Relaxed structures from a DFT study of interstitial H near the interface of SiO2 on Si(001) (model 2)

They can include metastable forms and reference structures, such as a clean host or a free molecule. Learned potentials proposed many of the starting structures, and made any amorphous part.

A periodic cell (H7O84Si167, charge -1), relaxed in r2SCAN:
258
Lattice="12.1738 0 0 0 12.1738 0 0.0833 -0.0539 29.9199" pbc="T T T"
H 0.013 8.145 0.081
Si 9.068 6.992 0.198
Si 6.944 10.764 0.55
Si 3.993 5.277 0.574
O 7.852 7.983 0.654
Si 0.889 0.427 0.824
O 8.581 5.633 0.946
O 3.776 6.814 1.032
H 3.47 1.234 1.135
Si 10.023 3.04 1.073
Si 12.165 4.135 1.147
Si 11.172 7.771 1.074
Si 4.853 1.773 1.208
O 1.996 11.444 1.174
Si 10.855 11.669 1.257
Si 7.289 8.863 1.934
O 2.951 9.119 1.904
Si 6.092 0.076 2.216
Si 8.697 4.618 2.221
Si 1.079 2.375 2.271
Si 4.664 3.799 2.307
Si 3.491 7.654 2.399
Si 10.965 9.669 2.448
Si 9.88 1.183 2.478
Si 12.01 6.069 2.453
Si 2.47 10.579 2.471
Si 6.679 4.293 3.496
Si 5.551 8.003 3.486
Si 7.889 0.681 3.626
Si 9.007 9.204 3.614
Si 4.312 11.516 3.624
Si 2.913 3.029 3.653
Si 1.75 6.683 3.697
Si 10.241 5.463 3.821
Si 0.591 10.236 3.833
Si 11.611 1.842 3.865
Si 6.094 6.136 4.884
Si 3.639 1.192 4.966
Si 7.264 2.503 4.969
Si 2.361 4.852 5.045
Si 9.612 7.362 5.037
Si 4.909 9.72 5.004
Si 8.463 11.011 5.007
Si 0.016 12.133 5.12
Si 10.94 3.671 5.163
Si 1.188 8.44 5.164
Si 5.454 1.848 6.341
Si 4.261 5.491 6.304
Si 1.863 0.583 6.413
Si 9.072 3.049 6.417
Si 7.827 6.713 6.394
Si 11.472 7.898 6.433
Si 3.075 9.104 6.397
Si 6.677 10.368 6.395
Si 10.306 11.559 6.397
Si 0.591 4.285 6.486
Si 6.071 0.025 7.728
Si 4.858 3.674 7.716
Si 3.657 7.284 7.744
Si 9.709 1.21 7.757
Si 1.226 2.414 7.773
Si 8.475 4.887 7.761
Si 12.121 6.103 7.82
Si 7.257 8.541 7.762
Si 10.914 9.745 7.776
Si 2.46 10.935 7.766
Si 7.896 0.594 9.109
Si 11.56 1.792 9.117
Si 3.047 3.05 9.118
Si 6.667 4.26 9.126
Si 1.814 6.726 9.124
Si 5.446 7.928 9.131
Si 9.088 9.13 9.123
Si 0.601 10.345 9.11
Si 4.272 11.583 9.116
Si 10.297 5.471 9.155
Si 3.655 1.214 10.493
Si 7.273 2.4 10.468
Si 10.928 3.611 10.468
Si 2.428 4.886 10.462
Si 6.085 6.111 10.478
Si 9.712 7.329 10.492
Si 1.211 8.55 10.508
Si 4.856 9.77 10.491
Si 8.51 10.957 10.491
Si 12.18 12.147 10.509
Si 9.105 2.967 11.819
Si 0.589 4.26 11.794
Si 4.264 5.492 11.822
Si 6.682 10.379 11.847
Si 1.849 0.575 11.875
Si 5.472 1.801 11.873
Si 7.899 6.738 11.855
Si 11.534 7.949 11.858
Si 3.033 9.197 11.87
Si 10.352 11.511 11.871
Si 1.246 2.45 13.143
Si 8.495 4.832 13.099
Si 12.118 6.082 13.138
Si 3.682 7.346 13.146
Si 9.708 1.142 13.216
Si 4.897 3.668 13.185
Si 7.343 8.61 13.222
Si 10.974 9.732 13.329
Si 6.028 12.139 13.273
Si 2.426 10.956 13.354
Si 1.801 6.744 14.39
Si 11.601 1.794 14.455
Si 3.076 3.05 14.51
Si 6.739 4.271 14.539
Si 10.269 5.43 14.472
Si 5.513 7.969 14.517
Si 7.87 0.523 14.608
Si 9.129 9.17 14.708
Si 0.599 10.354 14.774
Si 4.261 11.515 14.762
Si 2.538 4.99 15.711
Si 10.983 3.601 15.78
Si 6.351 6.211 15.821
Si 7.409 2.449 15.866
Si 9.402 7.119 15.875
Si 12.153 0.148 16.031
Si 3.662 1.299 15.976
Si 1.17 8.357 15.982
Si 4.862 9.58 16.127
Si 8.483 10.985 16.168
O 7.867 6.662 16.441
Si 0.607 4.49 16.978
Si 4.226 6.043 17.041
Si 11.491 7.303 17.125
Si 5.572 1.995 17.206
Si 9.376 2.598 17.191
Si 10.104 0.258 17.266
Si 3.224 8.236 17.315
Si 1.792 0.924 17.367
O 12.111 5.865 17.611
Si 6.747 9.962 17.564
O 5.34 3.347 18.083
H 2.176 11.964 18.247
O 6.019 0.85 18.259
O 11.356 8.136 18.506
Si 1.466 3.014 18.551
O 9.217 3.387 18.643
Si 4.29 4.411 18.708
O 3.05 8.552 18.922
O 2.916 3.607 19.029
Si 6.036 11.619 19.047
O 9.916 10.156 19.277
O 8.863 7.828 19.401
Si 7.312 8.382 19.356
Si 10.505 11.655 19.431
O 6.286 7.114 19.506
Si 10.271 8.622 19.578
O 4.561 11.399 19.685
O 12.083 11.703 19.843
O 0.532 2.96 19.87
O 4.895 4.94 20.109
Si 8.969 3.233 20.244
O 7.11 11.72 20.26
O 7.947 2.005 20.47
Si 2.988 8.343 20.535
H 7.113 9.199 20.575
O 9.687 0.104 20.684
Si 5.421 6.359 20.675
O 2.331 0.02 20.824
O 8.299 4.534 20.938
Si 8.152 0.504 21.034
O 10.363 2.923 20.995
O 4.122 7.277 21.017
O 1.487 7.919 20.952
O 10.997 8.535 21.003
Si 3.673 11.295 21.032
Si 0.753 12.091 21.189
Si 11.942 2.762 21.277
O 3.295 9.746 21.261
O 0.172 1.289 21.8
Si 0.084 7.856 21.767
O 6.368 5.981 21.941
O 11.869 6.304 21.9
Si 7.42 4.781 22.294
O 0.613 10.928 22.268
O 4.529 11.791 22.296
O 0.193 3.807 22.411
H 7.946 0.398 22.476
O 6.687 3.38 22.695
Si 12.143 5.253 23.092
O 0.159 8.601 23.205
O 8.351 5.197 23.556
Si 12.234 10.178 23.578
Si 4.605 0.076 23.846
O 5.028 1.635 23.823
O 10.717 10.686 23.828
O 1.286 5.741 23.862
Si 6.281 2.611 24.072
O 10.903 5.297 24.109
O 3.151 12.033 24.523
Si 9.493 4.77 24.642
O 5.721 11.418 24.646
O 7.484 1.723 24.703
O 9.629 3.155 24.746
O 3.506 4.769 24.702
O 1.008 10.511 24.841
O 8.223 10.7 24.833
O 5.62 6.386 24.862
O 6.372 8.895 24.948
O 5.913 3.771 25.124
Si 9.771 11.067 25.093
Si 1.994 5.149 25.195
O 9.798 0.516 25.288
Si 8.928 1.873 25.434
Si 4.923 5.019 25.382
Si 6.737 10.409 25.376
O 1.208 3.737 25.493
Si 2.405 10.99 25.516
Si 6.047 7.6 25.847
O 3.404 9.754 25.798
H 0.18 7.3 26.044
O 9.194 5.417 26.095
O 10.322 10.141 26.281
O 2.068 6.129 26.44
O 7.362 7.199 26.699
O 0.46 1.469 26.791
Si 1.415 2.796 26.791
O 2.93 2.234 26.867
O 4.859 7.903 26.885
O 8.725 2.222 27
O 4.801 5.138 26.991
O 6.642 10.539 27.006
O 2.081 11.616 26.965
Si 3.68 8.957 27.204
H 3.664 2.7 27.282
Si 8.273 6.007 27.287
Si 1.012 7.326 27.272
Si 0.858 0.183 27.712
O 2.325 8.292 27.705
Si 11.094 9.873 27.687
O 7.32 4.801 27.83
O 12.028 8.612 27.807
O 11.858 11.296 27.959
O 5.39 2.928 28.074
O 0.998 3.661 28.078
Si 5.758 4.518 28.115
O 5.439 0.28 28.271
O 4.359 10.003 28.287
Si 5.749 10.843 28.352
O 9.192 0.175 28.514
Si 8.808 1.743 28.527
O 9.138 6.611 28.52
O 0.736 6.276 28.574
O 9.869 9.813 28.804
Si 5.797 1.671 29.026
Si 1.202 4.84 29.145
O 1.258 0.753 29.187
O 7.388 1.848 29.287
O 9.808 2.673 29.391
O 5.393 5.17 29.542
O 2.778 4.774 29.64
Si 9.3 11.125 29.604

A periodic cell (H7O84Si167, charge -1), relaxed in r2SCAN:
258
Lattice="12.1738 0 0 0 12.1738 0 0.0833 -0.0539 29.9199" pbc="T T T"
H 0.012 8.165 0.095
Si 9.092 6.96 0.202
Si 7.051 10.753 0.551
Si 4.193 5.274 0.716
O 7.876 7.928 0.694
Si 0.95 0.421 0.871
O 8.647 5.574 0.919
Si 10.085 3.001 1.079
O 4.015 6.838 1.096
Si 11.192 7.749 1.096
H 3.542 1.248 1.155
Si 4.932 1.769 1.22
Si 0.058 4.07 1.162
O 2.065 11.429 1.167
Si 10.926 11.641 1.275
O 3.013 9.105 1.907
Si 7.341 8.855 1.953
Si 6.164 0.06 2.218
Si 8.766 4.591 2.222
Si 1.148 2.346 2.326
Si 4.779 3.756 2.397
Si 12.084 6.039 2.433
Si 3.592 7.665 2.434
Si 9.934 1.152 2.488
Si 11.014 9.65 2.473
Si 2.536 10.568 2.47
Si 6.775 4.277 3.546
Si 5.621 8.023 3.541
Si 7.942 0.669 3.642
Si 9.054 9.19 3.631
Si 4.375 11.506 3.626
Si 2.98 3.016 3.692
Si 1.82 6.669 3.683
Si 10.306 5.454 3.811
Si 0.652 10.224 3.836
Si 11.653 1.823 3.887
Si 6.151 6.13 4.906
Si 3.69 1.169 4.984
Si 7.329 2.482 5.003
Si 9.662 7.345 5.04
Si 4.956 9.73 5.038
Si 8.507 10.999 5.022
Si 2.409 4.847 5.055
Si 0.059 12.111 5.133
Si 10.98 3.661 5.168
Si 1.24 8.421 5.159
Si 4.305 5.488 6.313
Si 1.903 0.569 6.422
Si 5.499 1.837 6.356
Si 9.124 3.04 6.439
Si 7.878 6.706 6.408
Si 11.518 7.888 6.431
Si 3.112 9.096 6.406
Si 6.722 10.372 6.418
Si 10.346 11.544 6.409
Si 0.629 4.279 6.487
Si 6.104 0.022 7.748
Si 4.888 3.666 7.72
Si 9.747 1.197 7.769
Si 1.255 2.405 7.773
Si 8.508 4.878 7.774
Si 12.15 6.093 7.822
Si 3.689 7.277 7.751
Si 7.293 8.535 7.771
Si 10.946 9.728 7.782
Si 2.486 10.922 7.776
Si 7.927 0.593 9.119
Si 11.589 1.785 9.123
Si 3.07 3.046 9.116
Si 6.692 4.256 9.129
Si 1.838 6.722 9.125
Si 5.474 7.923 9.134
Si 9.116 9.124 9.131
Si 0.624 10.338 9.118
Si 4.295 11.577 9.122
Si 10.325 5.468 9.161
Si 3.663 1.211 10.49
Si 7.289 2.397 10.471
Si 10.943 3.604 10.469
Si 2.441 4.88 10.459
Si 6.101 6.104 10.478
Si 9.727 7.32 10.498
Si 1.224 8.54 10.511
Si 4.87 9.761 10.492
Si 8.527 10.951 10.494
Si 12.193 12.139 10.513
Si 9.115 2.967 11.82
Si 0.599 4.258 11.79
Si 4.273 5.491 11.815
Si 6.692 10.375 11.843
Si 1.854 0.576 11.875
Si 5.476 1.802 11.863
Si 7.908 6.73 11.858
Si 11.541 7.947 11.861
Si 3.042 9.193 11.868
Si 10.36 11.511 11.875
Si 1.24 2.451 13.141
Si 8.491 4.824 13.105
Si 12.117 6.075 13.133
Si 3.685 7.34 13.141
Si 9.706 1.142 13.216
Si 4.893 3.666 13.175
Si 7.342 8.603 13.216
Si 10.967 9.729 13.329
Si 2.42 10.954 13.345
Si 6.016 12.137 13.255
Si 1.799 6.738 14.376
Si 11.593 1.803 14.457
Si 3.071 3.051 14.5
Si 6.723 4.267 14.537
Si 10.265 5.431 14.469
Si 5.511 7.97 14.513
Si 7.848 0.526 14.586
Si 9.115 9.169 14.706
Si 4.249 11.517 14.746
Si 0.588 10.357 14.765
Si 2.527 4.986 15.702
Si 10.959 3.606 15.789
Si 6.339 6.21 15.816
Si 7.37 2.435 15.86
Si 9.391 7.117 15.871
Si 12.129 0.148 16.023
Si 3.637 1.295 15.96
Si 1.155 8.354 15.957
Si 4.836 9.585 16.108
Si 8.431 10.986 16.143
O 7.857 6.654 16.433
Si 0.595 4.488 16.972
Si 4.208 6.048 17.031
Si 11.485 7.3 17.107
Si 10.037 0.283 17.186
Si 5.531 1.982 17.209
Si 9.321 2.617 17.185
Si 3.198 8.237 17.284
Si 1.775 0.916 17.36
O 12.11 5.868 17.603
Si 6.688 9.995 17.562
O 5.312 3.363 18.042
H 2.203 11.96 18.224
O 5.921 0.864 18.312
Si 1.451 3.006 18.541
O 11.347 8.148 18.473
O 9.112 3.373 18.651
Si 4.268 4.415 18.696
O 3.013 8.56 18.884
O 2.897 3.607 19.027
Si 5.971 11.624 19.087
O 9.951 10.191 19.219
O 8.825 7.872 19.293
Si 7.269 8.404 19.324
Si 10.464 11.718 19.324
O 6.249 7.134 19.495
Si 10.237 8.644 19.517
O 12.059 11.944 19.599
O 0.502 2.945 19.849
O 4.522 11.368 19.764
O 4.896 4.932 20.09
Si 8.894 3.231 20.261
O 7.079 11.716 20.27
O 7.881 2.004 20.529
Si 2.907 8.313 20.489
O 9.662 0.133 20.605
H 7.109 9.204 20.559
Si 5.378 6.368 20.655
O 2.264 -0.018 20.841
O 1.402 7.859 20.852
Si 8.138 0.49 21.034
O 10.315 2.925 20.959
O 8.233 4.522 20.988
O 4.05 7.251 20.968
O 10.892 8.498 20.963
Si 0.658 12.095 21.036
Si 3.592 11.242 21.088
Si 11.889 2.729 21.24
O 3.172 9.697 21.251
Si 12.183 7.842 21.69
O 0.113 1.257 21.768
O 11.773 6.283 21.78
O 0.24 10.783 21.831
O 6.307 6.015 21.941
Si 7.326 4.795 22.326
O 0.134 3.778 22.376
O 4.404 11.66 22.394
H 7.992 0.342 22.483
O 6.559 3.428 22.749
Si 12.033 5.245 22.974
O 0.126 8.607 23.12
Si 12.226 10.231 23.343
O 8.235 5.21 23.608
O 1.165 5.767 23.743
O 4.983 1.556 23.765
O 10.738 10.728 23.781
Si 4.577 -0.008 23.931
O 10.803 5.314 23.998
Si 6.099 2.646 24.105
O 1.245 10.828 24.209
Si 9.436 4.78 24.623
O 5.852 11.418 24.594
O 9.581 3.168 24.738
O 7.347 1.887 24.824
O 3.264 12.002 24.803
O 8.288 10.541 24.869
O 5.522 6.359 24.971
O 6.32 8.865 24.964
Si 9.794 11.076 25.044
O 5.475 3.756 25.087
O 9.665 0.525 25.211
O 3.171 5.165 25.152
Si 1.593 5.431 25.254
Si 8.846 1.907 25.438
Si 6.766 10.365 25.372
Si 4.706 5.08 25.553
Si 2.21 10.853 25.603
O 0.795 4.079 25.708
H 2.898 1.472 25.898
Si 6.027 7.59 25.894
O 3.463 9.778 25.929
O 9.239 5.447 26.086
O 2.757 2.396 26.157
O 1.244 6.708 26.185
H 1.18 9.929 26.235
O 10.469 10.24 26.248
Si 1.327 2.893 26.698
O 7.39 7.212 26.684
O 2.095 11.928 26.907
O 0.309 1.629 26.974
O 8.766 2.209 27.025
O 4.898 7.904 27.001
O 6.679 10.512 27.008
O 4.778 5.167 27.165
Si 8.301 6.025 27.272
Si 3.766 9.013 27.309
Si 1.118 7.457 27.616
Si 11.2 9.89 27.633
O 11.998 8.465 27.655
Si 0.864 0.287 27.763
O 7.359 4.811 27.792
O 2.464 8.292 27.961
O 5.537 2.906 28.079
O 1.517 3.669 28.101
O 12.014 11.235 28.052
Si 5.822 4.49 28.171
O 5.522 0.276 28.29
O 4.445 10.025 28.41
Si 5.842 10.851 28.377
O 9.319 0.143 28.498
Si 8.889 1.703 28.537
O 9.165 6.622 28.516
O 0.978 6.237 28.709
O 9.999 9.78 28.765
Si 5.892 1.664 29.04
O 1.269 0.822 29.251
O 7.489 1.76 29.339
Si 1.416 4.759 29.261
O 9.888 2.646 29.394
O 5.552 5.095 29.643
Si 9.414 11.089 29.586
O 2.912 4.784 29.903

A periodic cell (H7O84Si167, charge -1), relaxed in r2SCAN:
258
Lattice="12.1738 0 0 0 12.1738 0 0.0833 -0.0539 29.9199" pbc="T T T"
Si 9.12 6.959 0.202
H 0.095 8.155 0.171
Si 7.084 10.727 0.495
Si 4.161 5.195 0.702
O 7.882 7.9 0.69
Si 0.959 0.391 0.812
O 8.688 5.568 0.925
H 3.557 1.22 1.135
Si 10.098 2.986 1.096
O 3.844 6.74 1.073
Si 11.21 7.753 1.101
O 2.072 11.405 1.144
Si 4.947 1.737 1.225
Si 0.06 4.077 1.248
Si 10.929 11.629 1.225
Si 7.333 8.841 1.928
O 2.998 9.072 1.891
Si 6.182 0.013 2.188
Si 8.775 4.58 2.225
Si 1.158 2.306 2.315
Si 4.785 3.723 2.403
Si 3.545 7.618 2.417
Si 9.949 1.121 2.476
Si 12.059 6.053 2.484
Si 11.007 9.655 2.459
Si 2.531 10.543 2.451
Si 6.78 4.261 3.543
Si 5.602 7.982 3.496
Si 7.949 0.643 3.624
Si 9.046 9.183 3.616
Si 4.378 11.478 3.602
Si 2.979 2.987 3.689
Si 1.802 6.658 3.717
Si 10.288 5.438 3.839
Si 0.647 10.21 3.826
Si 11.662 1.79 3.881
Si 6.142 6.113 4.895
Si 3.695 1.14 4.974
Si 7.332 2.457 4.988
Si 9.646 7.341 5.042
Si 4.947 9.695 5.009
Si 8.502 10.981 5.017
Si 2.406 4.821 5.057
Si 0.06 12.088 5.135
Si 10.983 3.631 5.166
Si 1.23 8.42 5.171
Si 5.501 1.816 6.346
Si 4.303 5.468 6.31
Si 1.906 0.549 6.419
Si 9.123 3.015 6.433
Si 7.864 6.696 6.404
Si 11.506 7.877 6.433
Si 3.111 9.083 6.403
Si 6.711 10.346 6.4
Si 10.343 11.525 6.406
Si 0.627 4.256 6.489
Si 6.101 -0.002 7.737
Si 4.889 3.645 7.714
Si 3.685 7.26 7.745
Si 9.744 1.177 7.768
Si 1.257 2.384 7.772
Si 8.505 4.861 7.762
Si 12.146 6.078 7.816
Si 7.282 8.521 7.769
Si 10.94 9.715 7.785
Si 2.488 10.907 7.777
Si 7.922 0.572 9.114
Si 11.588 1.768 9.12
Si 3.071 3.03 9.114
Si 6.691 4.239 9.124
Si 1.834 6.707 9.12
Si 5.466 7.909 9.133
Si 9.108 9.111 9.129
Si 0.623 10.323 9.116
Si 4.295 11.563 9.122
Si 10.32 5.453 9.153
Si 3.664 1.197 10.491
Si 7.287 2.38 10.466
Si 10.942 3.59 10.463
Si 2.44 4.866 10.455
Si 6.098 6.089 10.474
Si 9.723 7.306 10.492
Si 1.223 8.526 10.508
Si 4.867 9.748 10.492
Si 8.523 10.936 10.495
Si 12.193 12.124 10.513
Si 9.113 2.954 11.814
Si 0.596 4.245 11.786
Si 4.27 5.478 11.814
Si 6.689 10.363 11.845
Si 1.855 0.563 11.874
Si 5.476 1.79 11.865
Si 7.906 6.72 11.853
Si 11.539 7.934 11.856
Si 3.039 9.181 11.869
Si 10.358 11.499 11.873
Si 1.239 2.438 13.139
Si 8.492 4.815 13.096
Si 12.116 6.064 13.129
Si 3.682 7.329 13.142
Si 9.705 1.132 13.213
Si 4.891 3.655 13.175
Si 7.341 8.592 13.217
Si 10.968 9.717 13.327
Si 2.42 10.942 13.348
Si 6.017 12.125 13.259
Si 1.794 6.73 14.377
Si 11.591 1.793 14.456
Si 3.067 3.041 14.5
Si 6.726 4.264 14.529
Si 10.263 5.423 14.466
Si 5.508 7.96 14.514
Si 7.852 0.518 14.588
Si 9.118 9.16 14.704
Si 0.587 10.348 14.766
Si 4.25 11.506 14.751
Si 2.523 4.978 15.701
Si 10.961 3.599 15.784
Si 6.339 6.201 15.815
Si 7.376 2.437 15.851
Si 9.39 7.108 15.87
Si 12.129 0.141 16.026
Si 3.638 1.287 15.962
Si 1.15 8.346 15.96
Si 4.841 9.575 16.113
Si 8.449 10.982 16.144
O 7.856 6.647 16.435
Si 0.591 4.488 16.974
Si 4.207 6.038 17.03
Si 11.477 7.298 17.116
Si 10.052 0.272 17.215
Si 5.537 1.989 17.195
Si 9.328 2.607 17.18
Si 3.194 8.227 17.285
Si 1.771 0.917 17.359
O 12.106 5.866 17.612
Si 6.711 9.982 17.553
O 5.305 3.349 18.059
H 2.166 11.96 18.237
O 5.963 0.858 18.271
Si 1.445 3.007 18.541
O 11.327 8.144 18.487
O 9.124 3.379 18.637
Si 4.262 4.409 18.7
O 2.984 8.541 18.887
O 2.889 3.607 19.039
Si 5.971 11.622 19.05
O 9.873 10.169 19.228
O 8.819 7.834 19.345
Si 7.271 8.399 19.323
Si 10.426 11.682 19.367
O 6.225 7.145 19.468
Si 10.221 8.635 19.537
O 4.482 11.376 19.654
O 12.014 11.804 19.721
O 0.489 2.938 19.845
O 4.889 4.938 20.093
Si 8.892 3.243 20.243
O 7.017 11.736 20.287
O 7.862 2.027 20.506
Si 2.906 8.32 20.495
O 9.607 0.117 20.628
Si 5.372 6.381 20.639
H 7.095 9.203 20.555
O 2.243 -0.015 20.821
O 8.249 4.555 20.949
O 1.407 7.888 20.906
Si 8.085 0.514 21.035
O 10.302 2.918 20.958
O 4.046 7.259 20.974
O 10.917 8.552 20.974
Si 3.589 11.262 21
Si 0.648 12.08 21.114
Si 11.877 2.741 21.239
O 3.2 9.718 21.229
Si 12.176 7.857 21.721
O 0.103 1.273 21.779
O 11.756 6.301 21.804
O 6.325 6.055 21.914
O 0.354 10.848 22.072
Si 7.374 4.865 22.298
O 4.455 11.727 22.261
O 0.121 3.799 22.366
H 7.925 0.4 22.484
O 6.641 3.499 22.772
Si 12.04 5.259 22.993
O 0.094 8.58 23.173
O 8.301 5.326 23.544
Si 12.204 10.175 23.504
O 5.046 1.624 23.635
Si 4.614 0.084 23.777
O 1.178 5.769 23.758
O 10.747 10.688 23.953
Si 6.139 2.699 24.091
O 10.846 5.323 24.057
O 1.199 10.609 24.505
O 3.225 -0.033 24.57
Si 9.431 4.842 24.614
O 8.169 10.702 24.641
O 5.713 11.416 24.577
O 9.517 3.227 24.714
O 7.321 1.904 24.864
O 6.338 8.883 24.928
O 5.62 6.357 24.966
O 5.453 3.757 25.086
O 3.228 5.252 25.092
Si 9.668 11.113 25.089
O 9.646 0.58 25.171
Si 1.637 5.398 25.255
Si 6.733 10.409 25.296
Si 8.841 1.95 25.443
Si 4.743 5.12 25.536
Si 2.414 11.059 25.451
O 0.979 3.95 25.628
O 3.346 9.789 25.837
Si 6.037 7.626 25.882
O 9.184 5.515 26.062
H 12.165 9.79 26.231
O 1.218 6.574 26.277
O 9.945 10.314 26.433
O 2.91 2.426 26.58
Si 1.375 2.887 26.795
O 7.343 7.269 26.766
O 0.415 1.566 26.857
O 4.814 7.937 26.888
O 6.668 10.558 26.928
O 2.007 11.699 26.867
O 8.814 2.252 27.029
H 3.611 2.616 27.212
O 4.763 5.183 27.153
Si 3.7 9.046 27.242
Si 8.273 6.056 27.284
Si 11.242 9.832 27.403
Si 0.821 0.219 27.712
Si 1.067 7.402 27.68
O 7.332 4.814 27.763
O 11.895 8.273 27.825
O 2.386 8.358 27.867
O 11.877 11.294 28.019
O 5.445 2.925 28.092
O 1.168 3.685 28.17
Si 5.804 4.512 28.174
O 5.548 0.304 28.263
O 4.419 10.08 28.285
Si 5.851 10.867 28.321
O 9.256 0.146 28.495
Si 8.903 1.714 28.538
O 9.161 6.596 28.523
O 1.128 6.25 28.848
O 10.097 9.72 28.758
Si 5.896 1.681 29.043
O 1.321 0.758 29.178
O 7.484 1.866 29.301
O 9.922 2.623 29.41
Si 1.402 4.733 29.35
Si 9.481 11.026 29.489
O 5.547 5.117 29.645
O 2.967 4.563 29.811
